Relaxed structures from a DFT study of cyclo[C(CH2CH3)CH2CHCHCHCH] adsorbed on Mo(110)

They can include metastable forms and reference structures, such as a clean host or a free molecule. Learned potentials proposed many of the starting structures, and made any amorphous part.

A slab (C8H11Mo64), relaxed in rev-vdW-DF2 with the first 32 atoms held:
83
Lattice="10.9074 0 0 -3.6358 10.2836 0 0 0 25" pbc="T T F"
Mo 0 0 6
Mo 2.727 0 6
Mo 5.454 0 6
Mo 8.181 0 6
Mo -0.909 2.571 6
Mo 1.818 2.571 6
Mo 4.545 2.571 6
Mo 7.272 2.571 6
Mo -1.818 5.142 6
Mo 0.909 5.142 6
Mo 3.636 5.142 6
Mo 6.363 5.142 6
Mo -2.727 7.713 6
Mo 0 7.713 6
Mo 2.727 7.713 6
Mo 5.454 7.713 6
Mo 0.909 1.285 8.226
Mo 3.636 1.285 8.226
Mo 6.363 1.285 8.226
Mo 9.089 1.285 8.226
Mo 0 3.856 8.226
Mo 2.727 3.856 8.226
Mo 5.454 3.856 8.226
Mo 8.181 3.856 8.226
Mo -0.909 6.427 8.226
Mo 1.818 6.427 8.226
Mo 4.545 6.427 8.226
Mo 7.272 6.427 8.226
Mo -1.818 8.998 8.226
Mo 0.909 8.998 8.226
Mo 3.636 8.998 8.226
Mo 6.363 8.998 8.226
Mo 5.453 0.021 10.444
Mo 2.733 0.011 10.476
Mo -0.899 2.564 10.461
Mo 1.832 2.563 10.464
Mo 4.549 2.573 10.467
Mo 7.273 2.569 10.47
Mo -1.816 5.139 10.469
Mo 0.907 5.141 10.453
Mo 3.635 5.143 10.46
Mo 6.362 5.138 10.473
Mo -0.023 7.71 10.455
Mo 2.709 7.723 10.469
Mo 5.456 7.713 10.455
Mo 8.178 7.703 10.454
Mo -3.615 10.272 10.472
Mo 4.548 10.282 10.452
Mo 6.395 1.266 12.61
Mo 9.064 1.277 12.575
Mo 0.011 3.859 12.577
Mo 2.728 3.895 12.574
Mo 5.47 3.879 12.6
Mo 8.187 3.854 12.619
Mo -0.897 6.413 12.598
Mo 1.844 6.406 12.595
Mo 4.553 6.414 12.619
Mo 7.265 6.424 12.599
Mo 3.678 8.977 12.584
Mo 6.334 8.965 12.585
Mo 0.905 1.253 12.675
Mo 3.69 1.311 12.661
Mo -1.819 8.975 12.717
Mo 0.937 8.981 12.708
H 0.097 1.683 14.405
H 3.318 2.061 14.535
C 4.514 0.191 14.639
C 1.945 0.35 14.747
C -0.523 8.42 14.834
C 0.798 9.024 14.867
C -1.732 9.186 14.925
H 5.45 0.632 15.022
C 3.294 1.004 15.021
H -0.583 7.368 15.144
C 0.78 1.178 15.234
H 1.597 8.514 15.411
H -2.606 8.711 15.37
H 6.525 9.937 15.579
H 1.166 2.083 15.732
C 10.647 0.486 16.111
H 3.371 1.322 16.082
H 9.856 1.199 16.386
H 0.202 0.099 17.032

A slab (C8H11Mo64), relaxed in rev-vdW-DF2 with the first 32 atoms held:
83
Lattice="10.9074 0 0 -3.6358 10.2836 0 0 0 25" pbc="T T F"
Mo 0 0 6
Mo 2.727 0 6
Mo 5.454 0 6
Mo 8.181 0 6
Mo -0.909 2.571 6
Mo 1.818 2.571 6
Mo 4.545 2.571 6
Mo 7.272 2.571 6
Mo -1.818 5.142 6
Mo 0.909 5.142 6
Mo 3.636 5.142 6
Mo 6.363 5.142 6
Mo -2.727 7.713 6
Mo 0 7.713 6
Mo 2.727 7.713 6
Mo 5.454 7.713 6
Mo 0.909 1.285 8.226
Mo 3.636 1.285 8.226
Mo 6.363 1.285 8.226
Mo 9.089 1.285 8.226
Mo 0 3.856 8.226
Mo 2.727 3.856 8.226
Mo 5.454 3.856 8.226
Mo 8.181 3.856 8.226
Mo -0.909 6.427 8.226
Mo 1.818 6.427 8.226
Mo 4.545 6.427 8.226
Mo 7.272 6.427 8.226
Mo -1.818 8.998 8.226
Mo 0.909 8.998 8.226
Mo 3.636 8.998 8.226
Mo 6.363 8.998 8.226
Mo 2.722 0.017 10.461
Mo 5.454 0.001 10.452
Mo -0.895 2.558 10.466
Mo 1.829 2.577 10.452
Mo 4.553 2.57 10.475
Mo 7.272 2.568 10.454
Mo -1.818 5.139 10.451
Mo 0.908 5.141 10.452
Mo 3.639 5.144 10.473
Mo 6.365 5.139 10.473
Mo -0.018 7.726 10.471
Mo 2.723 7.711 10.456
Mo 5.454 7.706 10.469
Mo 8.165 7.708 10.453
Mo 4.554 10.273 10.465
Mo 7.274 10.263 10.466
Mo 3.665 1.272 12.601
Mo 6.384 1.278 12.61
Mo 9.069 1.332 12.606
Mo 5.457 3.842 12.611
Mo 8.194 3.835 12.594
Mo 0.005 3.886 12.593
Mo 2.721 3.864 12.589
Mo -0.868 6.394 12.583
Mo 1.833 6.424 12.615
Mo 4.52 6.412 12.596
Mo 7.289 6.389 12.617
Mo 0.938 8.982 12.599
Mo 3.603 8.993 12.577
Mo 0.916 1.283 12.701
Mo -1.786 8.973 12.737
Mo 6.384 8.958 12.668
H 5.563 8.985 14.505
C 10.342 0.607 14.551
C 1.879 0.372 14.838
H 9.472 1.244 14.849
H 6.952 6.493 14.782
C 7.739 8.569 14.773
C 0.72 1.217 14.881
C -1.863 9.208 14.919
C 6.526 9.445 14.988
H 2.837 0.807 15.158
H 0.778 2.211 15.327
H -2.246 6.698 15.276
C 7.664 7.161 15.351
H -1.074 8.662 15.444
H 6.174 9.4 16.038
C 7.18 7.083 16.805
H 6.119 7.352 16.902
H 7.297 6.058 17.185
H 7.773 7.757 17.443

A slab (C8H11Mo64), relaxed in rev-vdW-DF2 with the first 32 atoms held:
83
Lattice="10.9074 0 0 -3.6358 10.2836 0 0 0 25" pbc="T T F"
Mo 0 0 6
Mo 2.727 0 6
Mo 5.454 0 6
Mo 8.181 0 6
Mo -0.909 2.571 6
Mo 1.818 2.571 6
Mo 4.545 2.571 6
Mo 7.272 2.571 6
Mo -1.818 5.142 6
Mo 0.909 5.142 6
Mo 3.636 5.142 6
Mo 6.363 5.142 6
Mo -2.727 7.713 6
Mo 0 7.713 6
Mo 2.727 7.713 6
Mo 5.454 7.713 6
Mo 0.909 1.285 8.226
Mo 3.636 1.285 8.226
Mo 6.363 1.285 8.226
Mo 9.089 1.285 8.226
Mo 0 3.856 8.226
Mo 2.727 3.856 8.226
Mo 5.454 3.856 8.226
Mo 8.181 3.856 8.226
Mo -0.909 6.427 8.226
Mo 1.818 6.427 8.226
Mo 4.545 6.427 8.226
Mo 7.272 6.427 8.226
Mo -1.818 8.998 8.226
Mo 0.909 8.998 8.226
Mo 3.636 8.998 8.226
Mo 6.363 8.998 8.226
Mo 0.01 0.018 10.444
Mo 7.274 2.569 10.445
Mo 1.821 2.574 10.47
Mo 4.551 2.566 10.459
Mo 9.994 2.577 10.467
Mo 0.9 5.146 10.473
Mo 3.626 5.136 10.458
Mo 6.355 5.147 10.459
Mo 9.076 5.155 10.465
Mo -2.729 7.723 10.463
Mo 0.004 7.71 10.453
Mo 2.744 7.706 10.474
Mo 5.462 7.723 10.457
Mo -0.908 10.282 10.461
Mo 1.831 10.275 10.461
Mo 4.558 10.275 10.478
Mo 0.915 1.281 12.586
Mo 3.629 1.279 12.614
Mo 6.352 1.285 12.588
Mo 9.081 1.317 12.613
Mo 2.707 3.824 12.578
Mo 5.467 3.789 12.577
Mo 0.009 3.869 12.609
Mo 8.176 3.87 12.578
Mo -0.915 6.442 12.605
Mo 1.774 6.436 12.626
Mo -1.804 9.001 12.587
Mo 0.884 9.009 12.584
Mo 4.526 6.354 12.651
Mo 7.273 6.456 12.677
Mo 3.612 9.01 12.675
Mo 6.334 8.992 12.684
C 3.638 7.225 14.651
C 6.495 7.727 14.746
H 3.444 9.446 14.675
H 9.386 1.615 14.799
C 5.957 6.378 14.773
C 5.593 8.898 14.832
C 4.551 6.131 14.88
H 2.597 7.014 14.963
H 6.622 5.566 15.095
C 4.119 8.603 15.089
H 7.472 7.855 15.224
H 4.194 5.175 15.265
H 7.215 10.099 15.594
C 9.089 1.044 15.717
H 7.992 0.991 15.755
C 6.135 9.97 15.779
H 3.871 8.742 16.166
H 9.426 1.697 16.538
H 6.037 9.577 16.814

A slab (C8H11Mo64), relaxed in rev-vdW-DF2 with the first 32 atoms held:
83
Lattice="10.9074 0 0 -3.6358 10.2836 0 0 0 25" pbc="T T F"
Mo 0 0 6
Mo 2.727 0 6
Mo 5.454 0 6
Mo 8.181 0 6
Mo -0.909 2.571 6
Mo 1.818 2.571 6
Mo 4.545 2.571 6
Mo 7.272 2.571 6
Mo -1.818 5.142 6
Mo 0.909 5.142 6
Mo 3.636 5.142 6
Mo 6.363 5.142 6
Mo -2.727 7.713 6
Mo 0 7.713 6
Mo 2.727 7.713 6
Mo 5.454 7.713 6
Mo 0.909 1.285 8.226
Mo 3.636 1.285 8.226
Mo 6.363 1.285 8.226
Mo 9.089 1.285 8.226
Mo 0 3.856 8.226
Mo 2.727 3.856 8.226
Mo 5.454 3.856 8.226
Mo 8.181 3.856 8.226
Mo -0.909 6.427 8.226
Mo 1.818 6.427 8.226
Mo 4.545 6.427 8.226
Mo 7.272 6.427 8.226
Mo -1.818 8.998 8.226
Mo 0.909 8.998 8.226
Mo 3.636 8.998 8.226
Mo 6.363 8.998 8.226
Mo 2.722 0 10.456
Mo 8.176 0.004 10.454
Mo 10.896 0.009 10.468
Mo -0.909 2.582 10.457
Mo 1.815 2.574 10.455
Mo 4.555 2.566 10.46
Mo 7.285 2.561 10.473
Mo 0.91 5.142 10.473
Mo 3.635 5.145 10.457
Mo 6.366 5.144 10.457
Mo 9.088 5.14 10.472
Mo -2.728 7.713 10.45
Mo -0.001 7.716 10.477
Mo 2.718 7.706 10.45
Mo 5.442 7.717 10.464
Mo 1.826 10.28 10.463
Mo 0.924 1.3 12.6
Mo 3.596 1.297 12.577
Mo 0.026 3.861 12.59
Mo 2.729 3.857 12.619
Mo 5.42 3.887 12.572
Mo 8.18 3.86 12.632
Mo -0.913 6.437 12.604
Mo 1.824 6.416 12.597
Mo 4.544 6.416 12.602
Mo 7.262 6.445 12.595
Mo -1.82 9.009 12.607
Mo 0.893 8.989 12.608
Mo 6.434 8.961 12.614
Mo 6.327 1.292 12.7
Mo 9.087 1.282 12.691
Mo 3.629 9.01 12.663
H 5.798 1.839 14.519
H 7.693 3.977 14.672
C 5.331 9.785 14.668
C 2.867 9.989 14.713
C 4.037 9.151 14.842
C 9.14 0.916 14.915
C 8.005 1.788 14.857
H 6.217 9.151 14.902
C 6.632 1.18 15.05
H 1.93 9.555 15.093
H 10.087 1.28 15.321
H 3.973 8.179 15.336
C 8.189 3.205 15.355
H 9.265 3.437 15.381
H 6.247 1.363 16.073
H 6.457 3.503 16.674
C 7.556 3.528 16.715
H 7.851 4.538 17.032
H 7.897 2.812 17.479

A slab (C8H11Mo64), relaxed in rev-vdW-DF2 with the first 32 atoms held:
83
Lattice="10.9074 0 0 -3.6358 10.2836 0 0 0 25" pbc="T T F"
Mo 0 0 6
Mo 2.727 0 6
Mo 5.454 0 6
Mo 8.181 0 6
Mo -0.909 2.571 6
Mo 1.818 2.571 6
Mo 4.545 2.571 6
Mo 7.272 2.571 6
Mo -1.818 5.142 6
Mo 0.909 5.142 6
Mo 3.636 5.142 6
Mo 6.363 5.142 6
Mo -2.727 7.713 6
Mo 0 7.713 6
Mo 2.727 7.713 6
Mo 5.454 7.713 6
Mo 0.909 1.285 8.226
Mo 3.636 1.285 8.226
Mo 6.363 1.285 8.226
Mo 9.089 1.285 8.226
Mo 0 3.856 8.226
Mo 2.727 3.856 8.226
Mo 5.454 3.856 8.226
Mo 8.181 3.856 8.226
Mo -0.909 6.427 8.226
Mo 1.818 6.427 8.226
Mo 4.545 6.427 8.226
Mo 7.272 6.427 8.226
Mo -1.818 8.998 8.226
Mo 0.909 8.998 8.226
Mo 3.636 8.998 8.226
Mo 6.363 8.998 8.226
Mo 5.455 7.714 10.45
Mo 5.449 0.003 10.455
Mo 8.172 0.01 10.466
Mo 1.826 2.564 10.46
Mo 4.551 2.564 10.463
Mo 7.276 2.583 10.451
Mo 9.995 2.57 10.458
Mo -1.818 5.141 10.473
Mo 0.905 5.143 10.456
Mo 3.634 5.146 10.454
Mo 6.359 5.141 10.477
Mo -2.724 7.716 10.473
Mo -0.01 7.708 10.456
Mo 2.716 7.72 10.467
Mo -0.894 10.275 10.473
Mo 7.271 10.28 10.457
Mo 0.867 1.306 12.573
Mo 9.099 1.289 12.601
Mo 0 3.853 12.617
Mo 2.704 3.888 12.579
Mo 5.458 3.876 12.604
Mo 8.192 3.854 12.599
Mo -0.905 6.406 12.595
Mo 1.814 6.406 12.598
Mo 4.534 6.427 12.607
Mo 7.26 6.431 12.602
Mo 3.696 8.941 12.613
Mo -1.819 9.002 12.628
Mo 6.346 9.002 12.596
Mo 3.616 1.316 12.698
Mo 6.344 1.286 12.668
Mo 0.909 8.992 12.69
H 2.898 1.549 14.523
C 5.144 1.648 14.718
H -2.087 9.246 14.71
C 2.55 9.693 14.65
C 6.337 0.842 14.84
C 1.288 9.035 14.915
H 3.453 9.079 14.879
C 0.075 9.789 14.885
C 3.809 1.008 15.055
H 5.224 2.674 15.104
H 7.223 1.231 15.346
H -0.735 7.06 15.27
H 1.301 8.016 15.304
C -1.209 9.193 15.436
C -1.133 7.782 16.007
H 3.498 1.305 16.08
H -1.597 9.878 16.216
H -2.135 7.433 16.29
H -0.486 7.75 16.897
